Relaxed structures from a DFT study of K in place of Ba at the 180° domain wall on (100) in tetragonal BaTiO3

They can include metastable forms and reference structures, such as a clean host or a free molecule. Learned potentials proposed many of the starting structures, and made any amorphous part.

The defect with the wall at one place (Ba35KO108Ti36, charge -1), relaxed in r2SCAN+rVV10:
180
Lattice="8.3186 0 0 0 7.8106 0 -0.0004 0 35.1627" pbc="T T T"
Ba 4.15 0.02 0.004
Ba 8.309 0.019 0.005
O 2.069 1.971 0.001
O 6.228 1.971 0
Ba 4.15 3.925 0.004
Ba 8.309 3.925 0.005
O 2.069 5.877 0.001
O 6.228 5.877 0
O 2.12 0.019 1.951
O 6.279 0.019 1.951
O 0.106 1.972 1.961
Ti 1.939 1.972 1.967
O 4.265 1.972 1.961
Ti 6.098 1.972 1.967
O 2.12 3.924 1.951
O 6.279 3.924 1.951
O 0.106 5.877 1.961
Ti 1.939 5.878 1.967
O 4.265 5.877 1.961
Ti 6.098 5.878 1.967
Ba 4.091 0.019 3.918
Ba 8.251 0.019 3.918
O 2.116 1.972 3.906
O 6.275 1.971 3.905
Ba 4.091 3.925 3.918
Ba 8.251 3.924 3.918
O 2.116 5.877 3.906
O 6.275 5.877 3.905
O 2.112 0.019 5.858
O 6.271 0.019 5.857
O 0.105 1.972 5.865
Ti 1.932 1.971 5.882
O 4.263 1.972 5.865
Ti 6.09 1.972 5.883
O 2.112 3.925 5.858
O 6.271 3.924 5.857
O 0.105 5.877 5.865
Ti 1.932 5.877 5.883
O 4.263 5.877 5.865
Ti 6.09 5.877 5.882
Ba 4.087 0.019 7.83
Ba 8.247 0.019 7.831
O 2.114 1.972 7.809
O 6.272 1.971 7.807
Ba 4.087 3.925 7.831
Ba 8.247 3.924 7.829
O 2.114 5.878 7.809
O 6.272 5.877 7.807
O 2.108 0.02 9.763
O 6.265 0.018 9.76
O 0.102 1.97 9.77
Ti 1.928 1.969 9.798
O 4.258 1.973 9.774
Ti 6.085 1.974 9.797
O 2.108 3.925 9.765
O 6.266 3.923 9.758
O 0.102 5.878 9.77
Ti 1.927 5.876 9.798
O 4.258 5.876 9.774
Ti 6.085 5.878 9.797
Ba 4.083 0.019 11.745
O 2.102 1.972 11.718
O 6.273 1.972 11.708
Ba 8.242 3.924 11.735
O 2.102 5.878 11.718
O 6.274 5.875 11.708
Ba 8.238 0.019 11.752
Ba 4.081 3.925 11.757
O 2.116 0.02 13.658
O 6.242 0.019 13.654
O 0.084 1.974 13.672
Ti 1.889 1.956 13.707
O 4.274 1.973 13.676
Ti 6.101 1.957 13.705
O 2.088 3.925 13.674
O 6.273 3.924 13.667
O 0.084 5.874 13.672
Ti 1.889 5.893 13.708
O 4.274 5.875 13.676
Ti 6.102 5.891 13.705
Ba 4.079 0.019 15.627
K 8.224 0.019 15.627
O 2.121 1.984 15.627
O 6.249 1.984 15.627
Ba 4.08 3.924 15.627
Ba 8.232 3.924 15.627
O 2.12 5.866 15.627
O 6.249 5.864 15.627
Ti 1.891 1.954 17.546
Ti 6.103 1.957 17.549
Ti 1.891 5.891 17.546
Ti 6.104 5.892 17.548
O 2.118 0.02 17.597
O 6.244 0.019 17.6
O 0.086 1.975 17.583
O 4.276 1.974 17.578
O 2.091 3.926 17.581
O 6.276 3.924 17.588
O 0.086 5.874 17.583
O 4.276 5.875 17.578
Ba 4.087 0.019 19.51
Ba 8.242 0.019 19.503
O 2.105 1.972 19.537
O 6.276 1.972 19.547
Ba 4.085 3.924 19.498
Ba 8.247 3.924 19.52
O 2.104 5.878 19.537
O 6.276 5.875 19.547
O 2.121 0.019 21.496
O 6.278 0.019 21.499
O 0.107 1.97 21.483
Ti 1.938 1.971 21.456
O 4.263 1.973 21.478
Ti 6.095 1.972 21.457
O 2.12 3.925 21.494
O 6.279 3.924 21.501
O 0.107 5.878 21.483
Ti 1.938 5.878 21.456
O 4.263 5.876 21.479
Ti 6.095 5.877 21.457
Ba 4.153 0.019 23.428
Ba 8.312 0.019 23.427
O 2.07 1.972 23.449
Ba 4.153 3.925 23.427
Ba 8.313 3.925 23.429
O 2.07 5.877 23.449
O 6.227 1.971 23.451
O 6.227 5.877 23.451
O 2.021 0.019 25.399
O 6.181 0.018 25.401
Ti 2.201 1.973 25.379
O 4.034 1.972 25.399
Ti 6.361 1.973 25.378
O 8.194 1.972 25.398
O 2.021 3.924 25.399
O 6.181 3.924 25.4
Ti 2.202 5.878 25.378
O 4.034 5.877 25.399
Ti 6.361 5.879 25.378
O 8.194 5.877 25.398
Ba 0.046 0.02 27.342
Ba 4.206 0.02 27.343
Ba 0.046 3.925 27.343
Ba 4.206 3.925 27.343
O 2.022 1.971 27.356
O 6.181 1.971 27.357
O 2.022 5.876 27.356
O 6.181 5.876 27.357
O 2.024 0.018 29.307
O 6.183 0.018 29.307
Ti 2.204 1.973 29.294
O 4.031 1.972 29.303
Ti 6.364 1.974 29.294
O 8.191 1.972 29.303
O 2.024 3.924 29.307
O 6.183 3.923 29.307
Ti 2.204 5.879 29.294
O 4.031 5.877 29.303
Ti 6.364 5.879 29.294
O 8.191 5.877 29.303
Ba 0.045 0.02 31.254
Ba 4.205 0.02 31.254
O 2.021 1.971 31.258
O 6.18 1.971 31.259
Ba 0.045 3.925 31.254
Ba 4.205 3.925 31.254
O 2.021 5.876 31.259
O 6.18 5.876 31.259
O 2.019 0.018 33.213
O 6.178 0.018 33.213
Ti 2.199 1.973 33.209
O 4.032 1.972 33.207
Ti 6.359 1.973 33.209
O 8.192 1.972 33.207
O 2.018 3.924 33.213
O 6.178 3.924 33.213
Ti 2.199 5.878 33.209
O 4.032 5.877 33.207
Ti 6.359 5.878 33.209
O 8.192 5.877 33.207
